Relaxed surfaces of AlSi7Ti8Fe16 (Fm-3m)

Miller indices refer to the conventional cell with roughly a = 11.3 Å. A slab's termination, or an adsorbate's site, needn't be the most stable one. Unless it was free, the lattice is the bulk crystal's, which may come from another functional.

A (110) slab (3 Al, 48 Fe, 21 Si and 24 Ti atoms), relaxed in r2SCAN with the first 32 atoms held:
96
Lattice="8.0057 0 0 0 11.3218 0 0 0 24.7308" pbc="T T F"
Ti 2.003 0 11.378
Ti 6.002 0 11.378
Fe 0 1.432 11.4
Fe 4.003 1.412 11.381
Si 2.001 2.83 11.377
Si 6.004 2.83 11.377
Fe 0 4.249 11.372
Fe 4.003 4.229 11.353
Ti 1.999 5.661 11.375
Ti 6.006 5.661 11.375
Fe 0 7.073 11.372
Fe 4.003 7.093 11.353
Si 2.001 8.491 11.377
Si 6.004 8.491 11.377
Fe 0 9.89 11.4
Fe 4.003 9.91 11.381
Si 0 0 13.378
Si 4.003 0 13.378
Fe 2.006 1.412 13.378
Fe 5.999 1.412 13.378
Ti 0 2.83 13.378
Ti 4.003 2.828 13.378
Fe 1.978 4.229 13.378
Fe 6.028 4.229 13.378
Si 0 5.661 13.378
Al 4.003 5.661 13.378
Fe 1.978 7.093 13.378
Fe 6.028 7.093 13.378
Ti 0 8.491 13.378
Ti 4.003 8.494 13.378
Fe 2.006 9.91 13.378
Fe 5.999 9.91 13.378
Ti 2.005 0 7.308
Ti 6 0 7.308
Ti 1.997 5.661 7.311
Ti 6.009 5.661 7.311
Fe 0 1.55 7.411
Si 2.007 2.84 7.409
Si 5.998 2.84 7.409
Si 2.007 8.482 7.409
Si 5.998 8.482 7.409
Fe 0 9.772 7.411
Fe 4.003 1.501 7.452
Fe 0 4.167 7.464
Fe 4.003 4.165 7.463
Fe 0 7.155 7.464
Fe 4.003 7.156 7.463
Fe 4.003 9.821 7.452
Al 0 0 9.336
Si 4.003 0 9.346
Si 0 5.661 9.35
Fe 2.025 1.405 9.358
Fe 5.981 1.405 9.358
Ti 0 2.831 9.4
Ti 4.003 2.832 9.4
Fe 1.999 4.278 9.357
Fe 6.007 4.278 9.357
Si 4.003 5.661 9.352
Fe 1.999 7.044 9.357
Fe 6.007 7.044 9.357
Ti 0 8.49 9.4
Ti 4.003 8.49 9.4
Fe 2.025 9.916 9.358
Fe 5.981 9.916 9.358
Ti 1.999 5.661 15.347
Ti 6.007 5.661 15.347
Ti 1.995 0 15.37
Ti 6.011 0 15.37
Fe 4.003 1.44 15.381
Fe 0 1.453 15.399
Si 2.004 2.83 15.401
Si 6.001 2.83 15.401
Fe 0 4.223 15.394
Fe 4.003 4.201 15.413
Fe 0 7.099 15.394
Fe 4.003 7.12 15.413
Si 2.004 8.492 15.401
Si 6.001 8.492 15.401
Fe 0 9.869 15.399
Fe 4.003 9.882 15.381
Si 4.003 0 17.328
Fe 2.057 1.365 17.3
Fe 5.949 1.365 17.3
Fe 2.002 4.346 17.288
Fe 6.004 4.346 17.288
Si 0 5.661 17.344
Si 4.003 5.661 17.345
Fe 2.002 6.976 17.288
Fe 6.004 6.976 17.288
Fe 2.057 9.956 17.3
Fe 5.949 9.956 17.3
Ti 0 2.866 17.424
Ti 4.003 2.856 17.442
Ti 0 8.456 17.424
Ti 4.003 8.465 17.442
Al 0 0 17.479

A (111) slab (2 Al, 32 Fe, 14 Si and 16 Ti atoms), relaxed in r2SCAN with the first 24 atoms held:
64
Lattice="8.0057 0 0 -4.0028 6.9331 0 0 0 26.9658" pbc="T T F"
Fe 2.025 1.169 11.426
Fe 5.981 1.169 11.426
Fe 0 4.622 11.429
Fe 4.003 4.595 11.426
Al 0 0 12.252
Si 4.003 0 12.252
Si -2.001 3.467 12.252
Si 2.001 3.467 12.252
Fe 0 2.338 13.079
Fe 4.003 2.311 13.075
Fe -1.978 5.764 13.079
Fe 1.978 5.764 13.079
Ti 2.003 1.157 13.888
Ti 6.002 1.157 13.888
Ti 0 4.622 13.887
Ti 4.003 4.62 13.888
Fe 0 0 14.733
Fe 4.003 0.006 14.706
Fe 2.006 3.464 14.706
Fe 5.999 3.464 14.706
Si 0 2.311 15.521
Si 4.003 2.311 15.521
Si -2.001 5.778 15.521
Si 2.001 5.778 15.521
Ti 0 0 7.409
Ti 4.003 0.001 7.416
Ti 2.002 3.466 7.416
Ti 6.004 3.466 7.416
Fe 0 2.314 8.258
Fe 4.003 2.311 8.262
Fe -1.999 5.776 8.258
Fe 1.999 5.776 8.258
Si 0 4.622 8.943
Si 2.001 1.155 8.95
Si 6.005 1.155 8.95
Si 4.003 4.623 8.95
Fe 0 0 9.729
Fe -1.999 3.468 9.755
Fe 1.999 3.468 9.755
Fe 0 6.931 9.755
Ti 0 2.315 10.632
Ti 4.003 2.311 10.633
Ti -1.998 5.775 10.632
Ti 1.998 5.775 10.632
Fe 2.003 1.157 16.318
Fe 6.002 1.157 16.318
Fe 0 4.622 16.322
Fe 4.003 4.62 16.318
Ti 0 0 17.152
Ti -1.994 3.471 17.171
Ti 1.994 3.471 17.171
Ti 0 6.924 17.171
Fe 0 2.288 18.014
Fe 4.003 2.311 17.994
Fe -2.021 5.789 18.014
Fe 2.021 5.789 18.014
Si 1.974 1.14 18.695
Si 6.032 1.14 18.695
Si 4.003 4.654 18.695
Al 0 4.622 18.863
Fe 0 0 19.422
Fe 4.003 0.226 19.428
Fe 2.198 3.353 19.428
Fe 5.808 3.353 19.428

A (100) slab (2 Al, 32 Fe, 14 Si and 16 Ti atoms), relaxed in r2SCAN with the first 32 atoms held:
64
Lattice="8.0057 0 0 0 8.0057 0 0 0 24.6261" pbc="T T F"
Al 0 0 10.183
Si 4.003 0 10.183
Ti 2.003 2.003 10.183
Ti 6.002 2.003 10.183
Si 0 4.003 10.183
Si 4.003 4.003 10.183
Ti 2.003 6.002 10.183
Ti 6.002 6.002 10.183
Fe 2.025 0 11.615
Fe 5.981 0 11.615
Fe 0 2.025 11.615
Fe 4.003 2.006 11.595
Fe 2.006 4.003 11.595
Fe 5.999 4.003 11.595
Fe 0 5.981 11.615
Fe 4.003 5.999 11.595
Ti 0 0 13.016
Ti 4.003 0 13.014
Si 2.001 2.001 13.014
Si 6.004 2.001 13.014
Ti 0 4.003 13.014
Ti 4.003 4.003 13.011
Si 2.001 6.004 13.014
Si 6.004 6.004 13.014
Fe 1.997 0 14.432
Fe 6.009 0 14.432
Fe 0 1.997 14.432
Fe 4.003 1.978 14.412
Fe 1.978 4.003 14.412
Fe 6.028 4.003 14.412
Fe 0 6.009 14.432
Fe 4.003 6.028 14.412
Ti 0 0 7.265
Ti 4.003 0 7.252
Ti 0 4.003 7.252
Ti 4.003 4.003 7.258
Si 2.006 2.006 7.404
Si 5.999 2.006 7.404
Si 2.006 5.999 7.404
Si 5.999 5.999 7.404
Fe 2.03 0 8.705
Fe 5.976 0 8.705
Fe 0 2.03 8.705
Fe 4.003 2.007 8.729
Fe 2.007 4.003 8.729
Fe 5.999 4.003 8.729
Fe 0 5.976 8.705
Fe 4.003 5.999 8.729
Si 4.003 0 15.67
Si 0 4.003 15.67
Ti 2.001 2.001 15.859
Ti 6.004 2.001 15.859
Ti 2.001 6.004 15.859
Ti 6.004 6.004 15.859
Si 0 0 16.036
Al 4.003 4.003 16.123
Fe 2.272 0 17.186
Fe 5.734 0 17.186
Fe 4.003 1.622 17.24
Fe 0 2.272 17.186
Fe 1.622 4.003 17.24
Fe 6.383 4.003 17.24
Fe 0 5.734 17.186
Fe 4.003 6.383 17.24

A (331) slab (4 Al, 64 Fe, 28 Si and 32 Ti atoms), relaxed in r2SCAN with the first 52 atoms held:
128
Lattice="8.0057 0 0 4.0028 17.448 0 0 0 25.0921" pbc="T T F"
Al 4.003 6.428 10.597
Si 8.006 6.428 10.597
Si 6.004 15.152 10.597
Si 10.007 15.152 10.597
Fe 1.978 5.034 10.926
Fe 6.028 5.034 10.926
Fe 4.003 13.77 10.918
Fe 8.006 13.786 10.895
Ti 4.003 3.671 11.247
Ti 8.006 3.673 11.247
Ti 6.002 12.397 11.245
Ti 10.009 12.397 11.245
Fe 2.006 2.292 11.572
Fe 5.999 2.292 11.572
Fe 4.003 11.022 11.566
Fe 8.006 10.998 11.552
Si 4.003 0.918 11.896
Si 8.006 0.918 11.896
Si 6.004 9.642 11.896
Si 10.007 9.642 11.896
Fe 4.003 8.287 12.24
Fe 8.006 8.263 12.226
Fe 6.009 16.992 12.22
Fe 10.002 16.992 12.22
Ti 1.999 6.888 12.547
Ti 6.006 6.888 12.547
Ti 4.003 15.611 12.545
Ti 8.006 15.614 12.545
Fe 4.003 5.499 12.897
Fe 8.006 5.514 12.874
Fe 5.981 14.25 12.866
Fe 10.031 14.25 12.866
Si 2.001 4.132 13.195
Si 6.004 4.132 13.195
Si 4.003 12.856 13.195
Al 8.006 12.856 13.195
Fe 4.003 2.75 13.515
Fe 8.006 2.766 13.493
Fe 5.981 11.463 13.523
Fe 10.031 11.463 13.523
Ti 2.003 1.377 13.842
Ti 6.002 1.377 13.842
Ti 4.003 10.101 13.844
Ti 8.006 10.099 13.845
Fe 4.003 17.426 14.15
Fe 4.003 0.002 14.163
Fe 6.009 8.721 14.17
Fe 10.002 8.721 14.17
Si 4.003 7.347 14.493
Si 8.006 7.347 14.493
Si 6.004 16.071 14.493
Si 10.007 16.071 14.493
Ti 8.006 2.83 7.479
Ti 4.003 2.856 7.492
Fe 2.059 1.35 7.813
Fe 5.946 1.35 7.813
Fe 4.003 9.983 7.85
Fe 8.006 9.973 7.846
Al 4.003 17.419 7.902
Si 2 8.72 8.1
Si 6.006 8.72 8.1
Si 8.006 17.43 8.065
Fe 4.003 7.428 8.344
Fe 8.006 7.405 8.393
Fe 6.06 16.142 8.399
Fe 9.952 16.142 8.399
Ti 1.99 5.929 8.579
Ti 6.016 5.929 8.579
Ti 4.003 14.663 8.631
Ti 8.006 14.663 8.611
Fe 4.003 4.54 9.008
Fe 8.006 4.571 9.029
Fe 6.003 13.242 9.071
Fe 10.008 13.242 9.071
Si 1.997 3.228 9.287
Si 6.009 3.228 9.287
Si 4.003 11.905 9.324
Si 8.006 11.903 9.325
Fe 4.003 1.866 9.632
Fe 8.006 1.872 9.606
Fe 6.001 10.61 9.574
Fe 10.01 10.61 9.574
Ti 1.997 0.457 9.97
Ti 6.008 0.457 9.97
Ti 4.003 9.19 9.963
Ti 8.006 9.192 9.964
Fe 1.977 7.783 10.277
Fe 6.028 7.783 10.277
Fe 4.003 16.487 10.27
Fe 8.006 16.499 10.288
Fe 1.998 6.014 14.812
Fe 6.008 6.014 14.812
Fe 4.003 14.725 14.809
Fe 8.006 14.76 14.829
Ti 4.003 4.606 15.086
Ti 8.006 4.588 15.101
Ti 6.004 13.304 15.124
Ti 10.007 13.304 15.124
Fe 2.026 3.211 15.48
Fe 5.979 3.211 15.48
Fe 4.003 11.889 15.514
Fe 8.006 11.857 15.57
Si 4.003 1.819 15.804
Si 5.997 10.586 15.77
Si 10.014 10.586 15.77
Al 8.006 1.823 15.86
Fe 4.003 9.244 16.02
Fe 8.006 9.25 16.02
Fe 2.047 0.466 16.077
Fe 5.959 0.466 16.077
Ti 1.996 7.813 16.486
Ti 6.009 7.813 16.486
Ti 4.003 16.541 16.491
Ti 8.006 16.576 16.522
Fe 4.003 6.328 16.683
Fe 8.006 6.325 16.682
Fe 5.999 15.085 16.689
Fe 10.012 15.085 16.689
Si 4.003 13.779 16.987
Si 8.006 13.786 16.991
Si 2.009 5.107 17.073
Si 5.997 5.107 17.073
Fe 4.003 3.797 17.242
Fe 6.005 12.53 17.239
Fe 10.007 12.53 17.239
Fe 8.006 3.86 17.277
Ti 2.09 2.414 17.653
Ti 5.916 2.414 17.653

A (210) slab (5 Al, 80 Fe, 35 Si and 40 Ti atoms), relaxed in r2SCAN with the first 64 atoms held:
160
Lattice="11.3218 0 0 -5.6609 12.6581 0 0 0 26.7339" pbc="T T F"
Al 0 2.532 11.149
Ti 2.833 2.532 11.149
Si 5.661 2.532 11.149
Ti 8.489 2.532 11.149
Si -2.83 8.861 11.149
Si 2.83 8.861 11.149
Ti 5.661 8.862 11.146
Ti 0 8.859 11.151
Fe 1.432 0.61 11.789
Fe 4.249 0.638 11.78
Fe 7.073 0.638 11.78
Fe 9.89 0.61 11.789
Fe -1.412 6.963 11.786
Fe 1.412 6.963 11.786
Fe 4.229 6.954 11.759
Fe 7.093 6.954 11.759
Ti 0 5.066 12.416
Si 2.83 5.063 12.414
Ti 5.661 5.061 12.413
Si 8.491 5.063 12.414
Ti -2.83 11.392 12.414
Si 0 11.392 12.414
Ti 2.83 11.392 12.414
Si 5.661 11.392 12.414
Fe 4.249 3.163 13.043
Fe 7.073 3.163 13.043
Fe -4.229 9.516 13.04
Fe -1.412 9.489 13.049
Fe 1.412 9.489 13.049
Fe 4.229 9.516 13.04
Fe 1.432 3.172 13.07
Fe 9.89 3.172 13.07
Ti 0 1.265 13.683
Si 2.83 1.266 13.68
Ti 5.661 1.267 13.678
Si 8.491 1.266 13.68
Ti -2.828 7.595 13.68
Si 0 7.595 13.68
Ti 2.828 7.595 13.68
Al 5.661 7.595 13.68
Fe -1.412 5.701 14.312
Fe 1.412 5.701 14.312
Fe 4.229 5.674 14.321
Fe 7.093 5.674 14.321
Fe -4.249 12.027 14.318
Fe -1.432 12.018 14.291
Fe 1.432 12.018 14.291
Fe 4.249 12.027 14.318
Si 0 3.797 14.946
Ti 2.83 3.797 14.946
Si 5.661 3.797 14.946
Ti 8.491 3.797 14.946
Si -2.83 10.126 14.946
Ti 0 10.124 14.945
Si 2.83 10.126 14.946
Ti 5.661 10.129 14.947
Fe 1.412 1.894 15.581
Fe 4.229 1.921 15.572
Fe 7.093 1.921 15.572
Fe 9.91 1.894 15.581
Fe -1.412 8.226 15.574
Fe 1.412 8.226 15.574
Fe 4.229 8.235 15.601
Fe 7.093 8.235 15.601
Ti 2.828 1.213 7.381
Ti 8.493 1.213 7.381
Ti 0 7.471 7.39
Ti 5.661 7.528 7.395
Si 0 1.15 7.503
Si 5.661 1.158 7.503
Si -2.832 7.471 7.512
Si 2.832 7.471 7.512
Fe -1.467 5.736 8.077
Fe 1.467 5.736 8.077
Fe 4.204 5.748 8.082
Fe 7.118 5.748 8.082
Fe -4.295 12.082 8.081
Fe -1.417 12.134 8.056
Fe 1.417 12.134 8.056
Fe 4.295 12.082 8.081
Ti 0 3.8 8.481
Ti 5.661 3.803 8.486
Ti -2.851 10.14 8.496
Ti 2.851 10.14 8.496
Al 0 10.161 8.531
Si 5.661 10.182 8.644
Si 2.838 3.848 8.654
Si 8.484 3.848 8.654
Fe 1.457 1.919 9.197
Fe 4.227 1.929 9.228
Fe 7.094 1.929 9.228
Fe 9.865 1.919 9.197
Fe -1.408 8.219 9.222
Fe 1.408 8.219 9.222
Fe 4.276 8.245 9.217
Fe 7.045 8.245 9.217
Ti 0 -0.001 9.937
Si 0 6.308 9.887
Ti 2.832 6.33 9.941
Si 5.661 6.311 9.889
Ti 8.489 6.33 9.941
Si -2.831 12.645 9.885
Ti 0 12.649 9.925
Si 2.831 12.645 9.885
Fe -1.41 4.434 10.491
Fe 1.41 4.434 10.491
Fe 4.276 4.407 10.495
Fe 7.046 4.407 10.495
Fe -4.227 10.735 10.491
Fe -1.451 10.739 10.496
Fe 1.451 10.739 10.496
Fe 4.227 10.735 10.491
Si -2.825 6.339 16.245
Ti 0 6.315 16.243
Si 2.825 6.339 16.245
Ti 5.661 6.328 16.202
Ti -2.832 12.645 16.21
Ti 2.832 12.645 16.21
Si 0 0.007 16.253
Al 5.661 0.007 16.267
Fe 4.236 4.448 16.845
Fe 7.086 4.448 16.845
Fe -1.446 4.415 16.875
Fe 1.446 4.415 16.875
Fe -1.419 10.737 16.856
Fe 1.419 10.737 16.856
Fe -4.271 10.775 16.852
Fe 4.271 10.775 16.852
Si 2.882 2.551 17.365
Si 8.44 2.551 17.365
Si 0 8.879 17.434
Si 5.661 8.888 17.433
Ti 0 2.519 17.483
Ti 5.661 2.487 17.536
Ti -2.837 8.814 17.492
Ti 2.837 8.814 17.492
Fe -1.301 6.985 18.127
Fe 1.301 6.985 18.127
Fe 4.371 6.952 18.107
Fe 6.951 6.952 18.107
Fe 4.077 0.62 18.155
Fe 7.244 0.62 18.155
Fe 1.539 0.678 18.151
Fe 9.783 0.678 18.151
Si 5.661 5.032 18.71
Si -2.844 11.337 18.684
Si 2.844 11.337 18.684
Ti 2.884 5.102 18.762
Ti 8.438 5.102 18.762
Ti 0 11.342 18.786
Ti 5.661 11.383 18.793
Al 0 4.928 18.872
Fe 1.655 2.814 19.187
Fe 9.667 2.814 19.187
Fe 4.188 3.232 19.187
Fe 7.134 3.232 19.187
Fe -4.254 9.51 19.191
Fe -1.451 9.461 19.192
Fe 1.451 9.461 19.192
Fe 4.254 9.51 19.191
